Relaxed structures from a DFT study of an N vacancy near the interface of SiO2 on Si3N4

They can include metastable forms and reference structures, such as a clean host or a free molecule. Learned potentials proposed many of the starting structures, and made any amorphous part.

A periodic cell (H11N80O75Si97, charge -2, net moment 1 μB), relaxed in r2SCAN:
263
Lattice="11.3 0 0 0 11.3 0 0.0291 0.0511 25.4063" pbc="T T T"
O 6.316 10.137 0.121
Si 6.878 8.615 0.242
N 1.803 6.467 0.336
Si 3.224 9.725 0.299
O 10.503 10.583 0.319
O 8.998 5.915 0.364
N 10.728 7.856 0.417
Si 9.645 2.252 0.686
O 5 5.921 0.783
N 4.196 8.362 0.808
O 11.1 2.947 0.912
N 1.681 9.264 0.859
Si 1.162 2.007 1.048
Si 6.133 4.801 1.084
N 3.792 11.146 1.059
N 8.32 3.105 1.28
Si 3.486 3.826 1.312
Si 5.523 10.914 1.264
Si 10.019 6.613 1.414
N 6.282 1.045 1.584
O 2.573 2.527 1.64
N 5.098 3.512 1.704
N 9.272 0.869 1.821
N 6.64 7.959 1.823
Si 10.629 11.123 1.887
N 11.215 5.499 1.987
Si 1.536 6.129 1.963
Si 7.785 1.602 2.064
N 0.682 0.878 2.203
N 2.722 4.954 2.32
N 7.122 5.281 2.423
Si 5.044 8.414 2.378
Si 1.32 9.184 2.569
Si 5.527 2.155 2.706
Si 8.055 3.895 2.804
N 10.995 9.76 2.843
N 5.222 10.059 2.775
N 9.165 7.107 2.893
Si 3.769 11.023 2.865
Si 7.409 6.923 2.962
H 10.281 9.052 2.972
N 1.494 7.534 3.07
N 7.082 2.548 3.391
Si 10.998 4.605 3.451
H 3.623 6.912 3.486
N 2.398 10.185 3.474
N 4.317 1.265 3.593
N 0.898 3.413 3.72
N 9.512 3.833 3.726
N 4.428 7.484 3.687
Si 0.725 1.682 3.837
Si 2.403 4.233 3.845
H 9.735 1.817 4.153
N 10.499 1.243 4.47
Si 9.677 6.704 4.538
N 11.183 5.982 4.623
N 6.844 7.375 4.577
N 2.44 5.654 4.728
Si 1.368 6.906 4.741
N 1.989 1.126 4.873
N 3.467 3.513 4.959
Si 3.552 1.85 5.094
N 8.449 5.54 5.093
Si 1.932 10.696 5.093
H 7.442 2.44 5.194
Si 5.261 7.202 5.174
Si 9.051 4.01 5.463
N 0.392 10.377 5.693
Si 10.359 0.27 5.825
N 9.293 7.752 5.842
N 8.101 2.687 5.937
Si 7.806 6.831 5.928
H 5.617 10.739 5.949
Si 3.337 4.961 5.964
N 4.891 5.655 6.015
N 1.88 7.668 6.223
N 3.123 10.106 6.174
N 8.986 10.643 6.269
H 10.86 5.004 6.411
N 4.233 1.499 6.622
N 5.099 8.276 6.552
N 10.181 4.299 6.667
Si 3.385 8.515 6.823
Si 4.446 11.073 6.77
Si 9.352 9.053 6.904
N 10.819 0.803 7.349
N 2.324 5.102 7.373
Si 5.818 5.23 7.436
N 7.02 6.532 7.394
Si 0.451 10.607 7.431
Si 7.489 2.443 7.528
N 6.082 3.507 7.598
Si 1.862 6.729 7.747
N 7.739 9.128 7.735
Si 8.048 10.866 7.743
N 6.853 0.805 7.813
Si 6.356 8.126 7.87
N 10.804 9.24 7.93
Si 4.68 2.498 8.079
N 0.611 3.116 8.247
N 1.704 0.17 8.256
Si 10.279 3.739 8.252
N 3.213 7.617 8.31
N 4.429 10.65 8.43
Si 0.572 1.449 8.511
N 8.939 2.67 8.486
Si 1.991 3.988 8.654
N 3.262 2.963 8.904
N 4.932 5.488 8.859
N 0.575 6.873 8.897
Si 5.704 0.288 9.124
N 8.892 11.144 9.209
Si 0.27 8.536 9.282
Si 4.33 6.965 9.457
N 5.651 8.093 9.482
Si 2.817 10.815 9.455
Si 9.404 1.453 9.626
N 5.183 1.791 9.602
N 10.222 4.809 9.595
H 5.246 4.878 9.607
N 1.731 9.405 9.804
N 11.057 1.323 10.027
H 9.424 4.683 10.2
N 1.733 4.813 10.156
Si 0.255 5.694 10.193
N 6.463 10.612 10.279
Si 3.605 2.087 10.475
Si 8.027 11.169 10.679
N 10.882 8.682 10.848
Si 5.852 9.123 10.848
N 8.352 1.576 10.969
N 3.861 6.49 11.04
H 8.775 7.044 11.034
Si 2.941 4.991 11.356
Si 1.147 9.295 11.417
Si 0.636 1.279 11.556
N 3.771 3.528 11.692
Si 9.965 7.549 11.734
N 11.153 6.249 11.813
N 4.454 9.16 11.921
O 7.007 8.737 11.964
N 0.897 10.758 12.211
Si 3.722 7.641 12.307
N 8.626 10.786 12.267
N 2.009 8.052 12.405
Si 8.926 1.216 12.527
N 10.531 1.707 12.703
O 2.213 5.438 12.767
Si 1.133 6.64 12.905
O 5.672 4.714 13.005
Si 7.368 9.96 13.014
N 6.013 11.073 13.058
Si 4.495 3.573 13.255
N 9.604 8.183 13.297
Si 4.536 10.25 13.305
H 10.147 9.029 13.452
O 3.204 11.133 13.538
O 7.884 1.69 13.705
O 5.263 2.233 13.7
Si 1.608 10.816 13.732
N 4.636 7.043 13.768
Si 6.005 5.975 13.942
O 7.457 6.76 13.928
Si 6.385 1.152 13.998
Si 0.017 1.975 14.143
O 1.076 3.194 14.256
O 0.778 6.906 14.49
Si 8.414 7.971 14.503
O 0.851 0.647 14.596
O 3.541 3.824 14.623
N 7.533 9.45 14.664
O 1.403 9.506 14.674
N 4.797 9.552 14.907
Si 4.458 7.927 15.236
O 10.217 2.267 15.291
Si 2.196 3.348 15.412
O 6.184 5.208 15.381
Si 1.456 8.079 15.401
O 6.317 0.522 15.516
Si 6.236 10.18 15.633
O 2.971 7.673 15.797
O 9.124 7.787 15.954
O 2.397 1.914 16.231
O 5.534 7.432 16.385
O 1.509 4.392 16.523
O 10.43 5.761 16.85
Si 6.285 6.032 16.752
Si 10.238 2.013 16.859
O 0.766 8.26 16.861
O 8.748 1.541 17.211
Si 9.276 6.821 17.231
Si 1.683 0.911 17.335
O 0.074 0.957 17.293
O 6.149 9.952 17.263
Si 0.18 4.678 17.437
O 7.775 6.195 17.386
O 1.973 10.585 17.464
O 10.593 3.353 17.674
O 5.457 5.167 17.805
Si 1.205 9.266 18.062
O 4.692 2.792 18.36
Si 7.96 1.791 18.577
O 7.274 3.262 18.618
Si 5.828 10.766 18.624
O 2.26 1.575 18.712
Si 5.795 3.918 18.746
O 9.673 7.54 18.654
O 11.101 9.738 18.739
O 4.372 0.158 18.775
O 6.82 0.707 18.753
O 0.558 5.185 18.92
Si 3.821 1.648 19.11
O 2.072 8.397 19.172
Si 9.988 8.872 19.534
O 9.036 1.505 19.745
O 8.57 9.607 19.782
O 6.031 9.837 19.951
O 5.716 4.592 20.211
O 3.825 6.566 20.198
Si 0.719 5.001 20.508
Si 2.494 7.482 20.46
O 3.911 2.133 20.653
O 1.812 3.821 20.708
Si 7.372 9.845 20.863
O 1.318 6.455 20.966
O 10.613 8.756 21.046
Si 4.817 5.614 21.083
Si 8.959 0.992 21.271
O 10.639 4.561 21.304
Si 3.109 3.253 21.491
O 7.66 11.32 21.529
O 10.238 0.072 21.632
O 2.886 8.474 21.697
O 3.949 4.561 21.97
O 5.78 6.537 21.973
O 7.283 8.699 22.009
O 8.944 2.411 22.064
Si 10.842 9.96 22.137
O 1.121 10.269 22.371
Si 10.037 3.552 22.468
O 2.648 2.453 22.793
Si 6.81 7.393 22.872
O 11.282 2.67 22.98
Si 2.193 9.202 22.953
O 8.089 6.467 23.264
O 10.135 9.45 23.493
Si 1.4 2.924 23.674
O 9.345 4.328 23.713
O 1.442 4.607 23.744
O 1.281 8.135 23.774
O 3.677 6.543 23.993
O 3.232 9.816 24.048
Si 8.332 5.362 24.442
N 6.114 7.777 24.387
Si 2.54 5.497 24.57
H 9.545 1.811 24.723
O 1.5 1.854 24.888
O 6.918 4.763 25.01
Si 4.703 7.164 25.13
Si 9.968 9.26 25.087
O 3.363 4.232 25.164
O 8.448 8.87 25.334
Si 1.082 7.984 25.372

A periodic cell (H11N80O75Si97, charge -3), relaxed in r2SCAN:
263
Lattice="11.3 0 0 0 11.3 0 0.0291 0.0511 25.4063" pbc="T T T"
O 6.336 10.146 0.104
Si 6.896 8.622 0.235
N 1.828 6.485 0.33
Si 3.245 9.738 0.286
O 10.512 10.6 0.331
O 9.023 5.933 0.352
N 10.749 7.874 0.41
Si 9.663 2.265 0.697
O 5.018 5.928 0.77
N 4.214 8.373 0.791
N 1.701 9.286 0.849
O 11.119 2.965 0.903
N 3.816 11.163 1.034
Si 1.178 2.024 1.051
Si 6.157 4.814 1.081
N 8.336 3.118 1.279
Si 3.506 3.844 1.311
Si 5.546 10.924 1.251
Si 10.039 6.633 1.412
N 6.31 1.053 1.577
O 2.592 2.545 1.627
N 5.12 3.525 1.69
N 9.296 0.888 1.839
N 6.662 7.968 1.81
Si 10.65 11.142 1.901
N 11.24 5.518 1.97
Si 1.561 6.147 1.961
Si 7.806 1.618 2.073
N 0.701 0.9 2.207
N 2.748 4.97 2.322
N 7.15 5.295 2.408
Si 5.065 8.416 2.37
Si 1.347 9.206 2.567
Si 5.55 2.17 2.691
Si 8.08 3.913 2.812
N 11.021 9.777 2.849
N 5.233 10.068 2.752
Si 3.784 11.044 2.843
N 9.187 7.142 2.872
Si 7.432 6.936 2.965
H 10.307 9.066 2.972
N 1.522 7.557 3.054
N 7.098 2.564 3.39
Si 11.021 4.632 3.44
H 3.665 6.879 3.441
N 2.417 10.216 3.466
N 4.322 1.295 3.554
N 0.926 3.442 3.709
N 9.551 3.832 3.705
N 4.46 7.459 3.655
Si 0.756 1.715 3.842
Si 2.428 4.259 3.86
H 9.767 1.822 4.201
N 10.552 1.265 4.498
Si 9.69 6.743 4.531
N 11.203 6.018 4.596
N 6.872 7.361 4.567
N 2.467 5.687 4.723
Si 1.384 6.933 4.729
N 2.02 1.154 4.869
N 3.463 3.526 4.995
N 8.503 5.563 5.041
Si 3.584 1.862 5.078
Si 1.979 10.73 5.106
H 7.473 2.499 5.234
Si 5.294 7.156 5.156
H 5.661 10.827 5.329
Si 9.11 4.055 5.453
N 0.462 10.393 5.739
N 9.293 7.776 5.826
Si 10.445 0.294 5.858
N 8.158 2.753 5.947
Si 3.349 5.002 5.983
N 4.907 5.645 6.016
Si 7.815 6.8 5.965
N 3.214 10.16 6.137
N 1.861 7.727 6.201
N 9.063 10.681 6.253
H 10.951 5.008 6.398
N 5.068 8.284 6.439
Si 4.723 11.004 6.448
N 4.364 1.423 6.54
N 10.265 4.307 6.643
Si 3.376 8.551 6.765
Si 9.32 9.065 6.891
N 2.279 5.188 7.346
N 10.875 0.801 7.403
N 7.101 6.444 7.389
Si 7.57 2.528 7.549
Si 5.888 5.278 7.453
Si 0.46 10.578 7.487
N 6.123 3.517 7.638
N 7.748 9.23 7.71
Si 8.171 10.95 7.738
N 7.013 0.909 7.814
Si 1.842 6.809 7.75
Si 6.086 8.762 7.854
N 10.764 9.229 7.943
N 5.243 10.328 7.914
Si 4.739 2.464 7.974
N 0.682 3.09 8.238
Si 10.36 3.738 8.232
N 3.2 7.708 8.293
N 1.72 0.089 8.354
N 9.019 2.704 8.508
Si 0.637 1.429 8.587
Si 2.03 4.033 8.594
N 3.359 3.078 8.749
N 4.916 5.536 8.832
N 0.572 6.894 8.926
Si 5.832 0.213 8.988
Si 0.132 8.516 9.337
N 8.957 11.174 9.255
N 5.023 1.577 9.431
Si 4.351 7.016 9.427
N 5.606 8.183 9.492
N 10.271 4.803 9.574
H 5.155 4.89 9.573
Si 2.721 10.645 9.619
Si 9.438 1.497 9.681
N 1.523 9.385 9.921
N 11.097 1.381 10.103
H 9.43 4.704 10.121
N 1.756 4.806 10.125
Si 0.278 5.681 10.197
Si 3.505 2.076 10.288
N 6.468 10.636 10.303
Si 8.031 11.178 10.69
N 10.71 8.58 10.899
Si 5.791 9.166 10.873
N 8.329 1.595 10.987
N 3.848 6.511 11.019
H 8.675 6.824 11.187
Si 2.967 4.982 11.313
Si 0.968 9.212 11.515
N 3.766 3.485 11.623
Si 0.578 1.29 11.692
N 11.142 6.167 11.845
Si 9.877 7.403 11.801
O 6.946 8.741 11.99
N 4.402 9.153 11.981
Si 3.67 7.63 12.309
N 0.761 10.677 12.301
N 8.563 10.8 12.306
N 1.943 7.998 12.438
Si 8.836 1.229 12.567
O 2.235 5.392 12.742
N 10.426 1.703 12.768
Si 1.122 6.559 12.927
O 5.604 4.685 13.015
Si 7.306 9.96 13.032
N 5.941 11.056 13.101
Si 4.424 3.535 13.221
N 9.55 8.099 13.348
Si 4.467 10.228 13.351
H 10.089 8.956 13.455
O 3.126 11.1 13.578
O 7.783 1.707 13.734
O 5.166 2.2 13.715
N 4.579 7.02 13.788
Si 1.529 10.78 13.785
Si 6.3 1.139 14.029
Si 5.933 5.941 13.96
O 7.383 6.735 13.974
Si 11.285 1.95 14.164
O 1.005 3.2 14.313
O 0.777 6.821 14.523
Si 8.342 7.948 14.537
O 3.48 3.804 14.605
O 0.787 0.611 14.673
N 7.481 9.439 14.685
O 1.361 9.455 14.723
N 4.74 9.533 14.955
O 10.186 2.25 15.327
Si 4.419 7.901 15.258
Si 2.156 3.339 15.428
O 6.117 5.165 15.399
Si 1.429 8.018 15.424
O 6.249 0.51 15.552
Si 6.188 10.164 15.655
O 2.944 7.633 15.844
O 9.045 7.777 15.999
O 2.366 1.906 16.254
O 5.511 7.409 16.399
O 1.49 4.385 16.558
Si 6.243 6 16.76
Si 10.213 2 16.887
O 10.391 5.746 16.869
O 0.737 8.206 16.888
O 8.723 1.517 17.235
O 0.044 0.948 17.346
Si 1.652 0.892 17.345
Si 9.225 6.794 17.255
O 6.133 9.933 17.291
O 7.734 6.142 17.405
Si 0.15 4.668 17.453
O 1.941 10.563 17.466
O 10.565 3.344 17.704
O 5.407 5.153 17.824
Si 1.185 9.237 18.061
O 4.668 2.769 18.365
Si 7.933 1.782 18.592
O 7.246 3.252 18.614
Si 5.81 10.752 18.644
O 2.239 1.544 18.728
O 9.623 7.514 18.681
O 11.081 9.706 18.742
O 4.35 0.135 18.795
O 6.793 0.699 18.786
Si 5.765 3.9 18.751
O 0.533 5.19 18.933
Si 3.798 1.627 19.119
O 2.066 8.387 19.178
Si 9.963 8.853 19.541
O 9.009 1.517 19.763
O 8.558 9.616 19.781
O 6.019 9.832 19.978
O 5.706 4.571 20.22
O 3.829 6.558 20.2
Si 0.715 4.999 20.515
Si 2.498 7.475 20.463
O 3.901 2.123 20.659
O 1.812 3.82 20.706
Si 7.37 9.843 20.874
O 1.323 6.45 20.975
Si 4.82 5.607 21.088
O 10.591 8.747 21.053
Si 8.957 0.99 21.284
O 10.639 4.557 21.314
Si 3.107 3.252 21.493
O 10.245 0.072 21.616
O 7.664 11.313 21.55
O 2.9 8.469 21.692
O 3.946 4.559 21.975
O 5.794 6.529 21.967
O 7.299 8.689 22.007
O 8.952 2.403 22.086
Si 10.849 9.961 22.129
O 1.133 10.263 22.339
Si 10.046 3.546 22.481
O 2.653 2.456 22.798
Si 6.825 7.384 22.871
Si 2.205 9.208 22.943
O 11.296 2.669 22.982
O 8.106 6.46 23.251
O 10.159 9.477 23.498
Si 1.411 2.931 23.685
O 9.362 4.326 23.722
O 1.452 4.614 23.746
O 1.295 8.146 23.769
O 3.693 6.549 23.981
O 3.244 9.831 24.03
Si 8.352 5.368 24.445
N 6.132 7.78 24.379
Si 2.554 5.509 24.568
H 9.563 1.812 24.737
O 1.511 1.856 24.89
O 6.936 4.771 25.002
Si 4.718 7.172 25.122
Si 9.986 9.277 25.092
O 3.376 4.243 25.16
O 8.464 8.878 25.312
Si 1.103 8.001 25.371

A periodic cell (H11N80O75Si97, charge -2, net moment 1 μB), relaxed in r2SCAN:
263
Lattice="11.3 0 0 0 11.3 0 0.0291 0.0511 25.4063" pbc="T T T"
O 6.326 10.142 0.116
Si 6.887 8.619 0.245
N 1.818 6.481 0.335
Si 3.235 9.734 0.292
O 10.506 10.596 0.328
O 9.016 5.922 0.354
N 10.738 7.87 0.412
Si 9.65 2.262 0.694
O 5.009 5.924 0.775
N 4.203 8.369 0.801
O 11.105 2.963 0.91
N 1.69 9.28 0.854
N 3.802 11.159 1.045
Si 1.167 2.024 1.05
Si 6.148 4.809 1.08
N 8.32 3.111 1.278
Si 3.496 3.842 1.316
Si 5.533 10.919 1.259
Si 10.027 6.629 1.411
N 6.294 1.049 1.588
O 2.578 2.544 1.636
N 5.109 3.522 1.698
N 9.284 0.883 1.836
N 6.648 7.966 1.823
Si 10.639 11.138 1.895
N 11.229 5.515 1.976
Si 1.55 6.143 1.963
Si 7.794 1.612 2.073
N 0.691 0.897 2.207
N 2.74 4.969 2.332
N 7.14 5.29 2.411
Si 5.051 8.414 2.378
Si 1.331 9.201 2.567
Si 5.538 2.167 2.699
Si 8.068 3.907 2.809
N 5.219 10.065 2.766
Si 3.771 11.04 2.849
N 9.175 7.14 2.875
N 11.007 9.775 2.851
Si 7.419 6.93 2.97
H 10.293 9.061 2.959
N 1.508 7.553 3.062
N 7.089 2.559 3.396
Si 11.008 4.625 3.44
H 3.656 6.874 3.452
N 2.402 10.21 3.472
N 4.309 1.291 3.572
N 0.914 3.437 3.718
N 9.54 3.819 3.705
N 4.442 7.464 3.672
Si 0.743 1.71 3.835
Si 2.414 4.254 3.863
H 9.751 1.809 4.168
N 10.534 1.262 4.488
Si 9.674 6.739 4.529
N 11.186 6.011 4.604
N 6.86 7.35 4.582
N 2.446 5.68 4.736
Si 1.365 6.926 4.729
N 1.997 1.147 4.88
N 3.45 3.522 5.007
N 8.492 5.553 5.033
Si 3.562 1.859 5.087
Si 1.96 10.722 5.101
H 7.446 2.504 5.221
Si 5.283 7.159 5.164
Si 9.091 4.045 5.444
H 5.644 10.833 5.38
N 0.438 10.38 5.733
Si 10.417 0.281 5.832
N 9.274 7.76 5.84
N 8.12 2.757 5.947
Si 3.335 4.997 5.985
N 4.886 5.653 6.034
Si 7.802 6.771 5.973
N 3.187 10.149 6.149
N 1.845 7.713 6.213
N 9.034 10.674 6.247
H 10.932 4.996 6.381
N 5.058 8.287 6.457
Si 4.681 11.007 6.478
N 4.314 1.422 6.575
N 10.245 4.299 6.639
Si 3.357 8.538 6.765
Si 9.285 9.057 6.886
N 10.845 0.799 7.379
N 2.279 5.171 7.367
N 7.115 6.384 7.402
Si 7.53 2.529 7.541
Si 5.867 5.266 7.459
Si 0.428 10.571 7.47
N 6.073 3.499 7.655
N 7.712 9.235 7.71
Si 8.139 10.95 7.724
N 6.977 0.908 7.825
Si 1.835 6.795 7.756
Si 6.05 8.785 7.866
Si 4.698 2.447 8.007
N 10.733 9.23 7.95
N 5.186 10.339 7.961
Si 10.329 3.75 8.229
N 1.698 0.095 8.332
N 0.651 3.098 8.257
N 3.193 7.695 8.3
Si 0.611 1.432 8.532
N 8.987 2.711 8.5
Si 2.006 4.029 8.615
N 3.308 3.036 8.811
N 4.899 5.521 8.848
N 0.561 6.891 8.937
Si 5.82 0.221 9.014
N 8.935 11.18 9.237
Si 0.12 8.512 9.327
Si 4.346 7.012 9.429
N 5.001 1.575 9.486
N 5.6 8.181 9.502
N 10.265 4.782 9.596
H 5.202 4.917 9.602
Si 2.683 10.659 9.596
Si 9.411 1.501 9.651
N 1.535 9.375 9.885
H 9.362 4.844 10.04
N 11.08 1.337 10.061
N 1.742 4.801 10.148
Si 0.266 5.68 10.207
N 6.473 10.635 10.315
Si 3.514 2.119 10.357
Si 8.04 11.174 10.689
N 10.738 8.607 10.914
Si 5.815 9.156 10.882
N 8.356 1.593 10.995
N 3.85 6.515 11.028
H 8.696 6.867 11.175
Si 2.967 4.997 11.32
Si 1.011 9.202 11.487
Si 0.544 1.135 11.591
N 3.766 3.485 11.639
Si 9.894 7.428 11.814
N 11.147 6.185 11.851
O 6.976 8.741 11.994
N 4.425 9.164 11.983
Si 3.693 7.64 12.317
N 0.854 10.714 12.25
N 8.611 10.787 12.293
N 1.958 8.013 12.429
Si 8.902 1.211 12.552
N 10.529 1.663 12.732
O 2.243 5.401 12.752
Si 1.132 6.572 12.929
O 5.61 4.718 12.994
Si 7.348 9.958 13.036
N 5.99 11.068 13.095
Si 4.468 3.544 13.229
N 9.569 8.105 13.364
Si 4.515 10.241 13.352
H 10.129 8.941 13.506
O 3.165 11.116 13.574
O 7.876 1.685 13.74
O 5.258 2.227 13.69
N 4.589 7.037 13.791
Si 1.582 10.773 13.781
Si 6.371 1.147 14.025
Si 5.947 5.96 13.96
O 7.396 6.751 13.973
Si 11.298 1.937 14.184
O 1.079 3.133 14.232
O 0.797 6.831 14.521
O 0.808 0.595 14.638
O 3.515 3.784 14.602
Si 8.359 7.951 14.554
O 1.366 9.446 14.684
N 7.512 9.45 14.69
N 4.774 9.55 14.951
O 10.207 2.271 15.318
Si 4.442 7.919 15.264
Si 2.18 3.314 15.408
O 6.127 5.17 15.387
Si 1.443 8.024 15.43
O 6.295 0.525 15.545
Si 6.221 10.179 15.664
O 2.963 7.663 15.844
O 9.061 7.78 16.01
O 2.375 1.885 16.236
O 5.534 7.413 16.392
O 1.471 4.359 16.501
Si 6.257 5.997 16.758
Si 10.216 2.004 16.889
O 10.407 5.747 16.861
O 0.742 8.223 16.878
O 8.724 1.527 17.218
O 0.054 0.949 17.314
Si 9.24 6.79 17.264
O 6.143 9.942 17.29
Si 1.663 0.89 17.351
Si 0.161 4.664 17.442
O 7.749 6.133 17.395
O 1.944 10.563 17.463
O 10.568 3.345 17.699
O 5.413 5.15 17.811
Si 1.186 9.239 18.071
O 4.671 2.774 18.366
Si 7.937 1.785 18.586
O 7.252 3.255 18.608
Si 5.813 10.757 18.649
O 2.244 1.556 18.722
O 9.639 7.504 18.687
O 11.078 9.706 18.74
O 4.351 0.14 18.786
O 6.795 0.706 18.773
Si 5.771 3.904 18.753
O 0.572 5.175 18.913
Si 3.805 1.632 19.123
O 2.068 8.386 19.174
Si 9.966 8.85 19.549
O 9.021 1.507 19.745
O 8.555 9.6 19.782
O 6.019 9.835 19.977
O 5.712 4.582 20.215
O 3.828 6.559 20.201
Si 0.724 4.993 20.506
Si 2.498 7.474 20.466
O 3.906 2.121 20.662
O 1.821 3.817 20.705
Si 7.37 9.843 20.877
O 1.318 6.449 20.963
Si 4.821 5.611 21.091
O 10.598 8.748 21.056
Si 8.961 0.991 21.273
O 10.642 4.554 21.293
Si 3.112 3.251 21.5
O 7.665 11.319 21.536
O 10.245 0.07 21.612
O 2.892 8.47 21.694
O 3.954 4.557 21.976
O 5.791 6.535 21.97
O 7.291 8.696 22.016
O 8.951 2.408 22.064
Si 10.847 9.962 22.135
O 1.128 10.266 22.351
Si 10.044 3.551 22.468
O 2.652 2.455 22.801
Si 6.818 7.389 22.878
Si 2.2 9.206 22.949
O 11.292 2.673 22.975
O 8.101 6.466 23.257
O 10.145 9.474 23.498
Si 1.405 2.932 23.681
O 9.355 4.329 23.708
O 1.448 4.615 23.742
O 1.287 8.143 23.772
O 3.685 6.548 23.986
O 3.238 9.825 24.038
Si 8.345 5.365 24.441
N 6.124 7.779 24.387
Si 2.546 5.508 24.569
H 9.554 1.812 24.732
O 1.499 1.86 24.891
O 6.929 4.769 25.002
Si 4.71 7.169 25.128
Si 9.975 9.274 25.092
O 3.363 4.241 25.167
O 8.455 8.875 25.326
Si 1.092 7.997 25.372
